Relaxed structures: Pm-3m TmAu(111) on P63/mmc Mg(0001)

3 cells of TmAu(111) on 7 of Mg(0001), with [11-2] along [5-4-10]; the film is strained by −3.3% and −3.3% in the plane and +3.8% along its normal. The learned potential PET-MAD placed the film on the substrate, for up to three pairs of terminations. DFT then relaxed up to 6 Å on each side of the interface, with the rest of the substrate held and the rest of the film rigid, and the same atoms of each slab alone.

The interface (18 Au, 35 Mg and 18 Tm atoms), relaxed in r2SCAN+rVV10:
71
Lattice="-1.5709 8.1625 0 -6.2835 -5.4417 0 0 0 38.4" pbc="T T F"
Mg -6.283 -1.814 6.995
Mg -3.142 -1.814 6.995
Mg -4.713 0.907 6.995
Mg -1.571 0.907 6.995
Mg -6.283 3.628 6.995
Mg -3.142 3.628 6.995
Mg -1.571 6.349 6.995
Mg -6.282 -3.629 9.611
Mg -4.711 -0.908 9.611
Mg -1.57 -0.908 9.611
Mg -6.282 1.813 9.611
Mg -3.14 1.813 9.611
Mg -4.711 4.534 9.611
Mg -1.57 4.534 9.611
Mg -6.284 -1.814 12.208
Mg -3.142 -1.814 12.208
Mg -4.713 0.907 12.208
Mg -1.571 0.907 12.208
Mg -6.284 3.628 12.208
Mg -3.142 3.628 12.208
Mg -1.571 6.349 12.208
Mg -1.575 -0.893 14.744
Mg -6.3 -3.613 14.805
Mg -4.742 -0.861 14.792
Mg -6.268 1.83 14.801
Mg -3.17 1.796 14.791
Mg -1.589 4.542 14.772
Mg -4.743 4.552 14.766
Mg -3.113 -1.784 17.3
Mg -3.177 3.657 17.347
Mg -1.566 6.293 17.339
Mg -6.325 -1.829 17.373
Mg -1.551 0.893 17.359
Mg -6.302 3.699 17.448
Mg -4.696 0.86 18.423
Au -4.525 -1.841 19.535
Au -7.085 2.046 19.565
Au -2.453 2.366 19.551
Tm -2.062 -0.432 20.345
Tm -7.096 -0.776 20.387
Tm -4.878 3.766 20.406
Au -6.257 -3.679 20.976
Au -4.689 0.856 21.407
Au -3.094 5.403 22.047
Tm -4.35 -1.902 22.532
Tm -7.257 1.997 22.532
Tm -2.462 2.499 22.539
Au -6.862 -0.894 23.677
Au -5.108 3.62 23.722
Au -2.07 -0.149 23.772
Tm -4.704 0.862 24.631
Tm -6.259 -3.661 24.783
Tm -3.108 5.386 24.863
Au -4.166 -1.858 25.605
Au -7.308 1.77 25.605
Au -2.595 2.677 25.605
Tm -6.785 -0.951 26.78
Tm -2.072 -0.044 26.78
Tm -5.214 3.583 26.78
Au -6.263 -3.671 28.072
Au -4.692 0.863 28.072
Au -3.122 5.398 28.072
Tm -4.169 -1.857 28.955
Tm -7.311 1.771 28.955
Tm -2.598 2.678 28.955
Au -6.789 -0.949 30.018
Au -2.076 -0.042 30.018
Au -5.218 3.586 30.018
Tm -6.266 -3.67 31.119
Tm -4.695 0.865 31.119
Tm -3.125 5.4 31.119

The strained slab of Pm-3m TmAu(111) alone (18 Au and 18 Tm atoms), relaxed in r2SCAN+rVV10:
36
Lattice="-1.5709 8.1625 0 -6.2835 -5.4417 0 0 0 25.6" pbc="T T F"
Au -4.298 -1.937 7.323
Au -7.319 1.94 7.311
Au -2.441 2.627 7.348
Tm -6.832 -0.749 8
Tm -2.197 -0.174 7.963
Tm -5.032 3.554 7.972
Au -6.255 -3.658 8.641
Au -4.681 0.877 9.349
Au -3.106 5.401 9.383
Tm -4.273 -1.931 10.132
Tm -7.362 1.961 10.123
Tm -2.417 2.596 10.142
Au -6.803 -0.826 11.131
Au -5.091 3.555 11.065
Au -2.125 -0.104 11.321
Tm -4.705 0.888 12.305
Tm -3.112 5.372 12.329
Tm -6.237 -3.657 12.369
Au -4.154 -1.856 13.185
Au -7.295 1.772 13.185
Au -2.583 2.679 13.185
Tm -6.772 -0.949 14.36
Tm -2.06 -0.042 14.36
Tm -5.202 3.585 14.36
Au -6.251 -3.669 15.651
Au -4.68 0.866 15.651
Au -3.109 5.4 15.651
Tm -4.157 -1.855 16.535
Tm -7.298 1.773 16.535
Tm -2.586 2.68 16.535
Au -6.776 -0.946 17.598
Au -2.064 -0.039 17.598
Au -5.205 3.588 17.598
Tm -6.254 -3.667 18.698
Tm -4.683 0.867 18.698
Tm -3.112 5.402 18.698

The interface (18 Au, 35 Mg and 18 Tm atoms), relaxed in r2SCAN+rVV10:
71
Lattice="-1.5709 8.1625 0 -6.2835 -5.4417 0 0 0 38.4" pbc="T T F"
Mg -6.283 -1.814 6.762
Mg -3.142 -1.814 6.762
Mg -4.713 0.907 6.762
Mg -1.571 0.907 6.762
Mg -6.283 3.628 6.762
Mg -3.142 3.628 6.762
Mg -1.571 6.349 6.762
Mg -6.282 -3.629 9.379
Mg -4.711 -0.908 9.379
Mg -1.57 -0.908 9.379
Mg -6.282 1.813 9.379
Mg -3.14 1.813 9.379
Mg -4.711 4.534 9.379
Mg -1.57 4.534 9.379
Mg -6.284 -1.814 11.976
Mg -3.142 -1.814 11.976
Mg -4.713 0.907 11.976
Mg -1.571 0.907 11.976
Mg -6.284 3.628 11.976
Mg -3.142 3.628 11.976
Mg -1.571 6.349 11.976
Mg -6.332 -3.6 14.492
Mg -4.71 -0.87 14.509
Mg -4.726 4.525 14.508
Mg -1.515 -0.828 14.587
Mg -6.277 1.738 14.59
Mg -1.675 4.588 14.592
Mg -3.15 1.83 14.877
Mg -6.322 -1.78 16.927
Mg -3.124 -1.818 16.935
Mg -6.336 3.631 16.932
Mg -1.573 6.346 17.755
Mg -4.701 0.702 17.916
Mg -1.453 1.021 17.889
Mg -3.352 3.697 17.89
Tm -2.624 -1.216 19.979
Tm -6.042 2.916 19.97
Tm -0.79 3.727 19.979
Au -3.171 1.814 20.057
Au -1.585 6.343 21.138
Au -4.727 -2.706 21.325
Tm -5.025 0.232 21.936
Tm -0.819 0.963 21.991
Tm -3.602 4.235 21.958
Au -5.915 2.786 23.037
Au -0.941 3.717 23.01
Au -2.659 -1.047 23.074
Tm -1.598 6.335 24.073
Tm -4.761 -2.73 24.195
Tm -3.152 1.817 24.289
Au -5.297 0.006 25
Au -0.528 0.848 25.036
Au -3.698 4.569 25.025
Tm -2.655 -0.909 26.159
Tm -5.797 2.719 26.159
Tm -1.085 3.626 26.159
Au -4.753 -2.724 27.53
Au -3.182 1.811 27.53
Au -1.611 6.345 27.53
Tm -5.274 -0.001 28.371
Tm -0.562 0.906 28.371
Tm -3.704 4.534 28.371
Au -2.656 -0.906 29.292
Au -5.798 2.721 29.292
Au -1.086 3.628 29.292
Tm -4.754 -2.722 30.655
Tm -3.183 1.812 30.655
Tm -1.612 6.347 30.655
Au -5.279 0 31.315
Au -0.566 0.907 31.315
Au -3.708 4.534 31.315

The strained slab of Pm-3m TmAu(111) alone (18 Au and 18 Tm atoms), relaxed in r2SCAN+rVV10:
36
Lattice="-1.5709 8.1625 0 -6.2835 -5.4417 0 0 0 25.6" pbc="T T F"
Tm -2.629 -0.909 7.391
Tm -5.774 2.721 7.36
Tm -1.058 3.628 7.388
Au -4.735 -2.716 8.277
Au -3.163 1.817 8.282
Au -1.593 6.349 8.281
Tm -5.259 0.036 9.392
Tm -0.504 0.894 9.386
Tm -3.713 4.514 9.393
Au -2.623 -0.906 10.399
Au -1.054 3.622 10.384
Au -5.78 2.722 10.592
Tm -4.74 -2.685 11.52
Tm -3.133 1.809 11.509
Tm -1.615 6.324 11.519
Au -5.276 0.029 12.437
Au -0.54 0.906 12.406
Au -3.72 4.53 12.44
Tm -2.653 -0.9 13.548
Tm -5.795 2.728 13.548
Tm -1.082 3.635 13.548
Au -4.75 -2.715 14.92
Au -3.179 1.82 14.92
Au -1.608 6.355 14.92
Tm -5.272 0.009 15.76
Tm -0.56 0.916 15.76
Tm -3.701 4.543 15.76
Au -2.654 -0.897 16.681
Au -5.796 2.731 16.681
Au -1.083 3.638 16.681
Tm -4.752 -2.713 18.044
Tm -3.181 1.822 18.044
Tm -1.61 6.356 18.044
Au -5.276 0.009 18.704
Au -0.564 0.916 18.704
Au -3.705 4.544 18.704
